Relaxed surfaces of ScCo2In (Pmma)

Miller indices refer to the conventional cell with roughly a = 4.8 Å, b = 4.0 Å, c = 7.0 Å. A slab's termination, or an adsorbate's site, needn't be the most stable one. Unless it was free, the lattice is the bulk crystal's, which may come from another functional.

A (001) slab (8 Co, 4 In and 4 Sc atoms), relaxed in r2SCAN:
16
Lattice="3.9428 0 0 0 4.8166 0 0 0 26.9511" pbc="T T F"
In 1.971 1.204 7.485
Sc 0 3.612 8.083
Co 0 1.204 9.445
Co 1.971 2.415 10.018
Co 1.971 4.81 10.018
Co 0 3.612 10.614
Sc 0 1.204 11.948
In 1.971 3.612 12.524
In 1.971 1.204 14.427
Sc 0 3.612 15.004
Co 0 1.204 16.338
Co 1.971 0.006 16.933
Co 1.971 2.402 16.933
Co 0 3.612 17.507
Sc 0 1.204 18.867
In 1.971 3.612 19.466
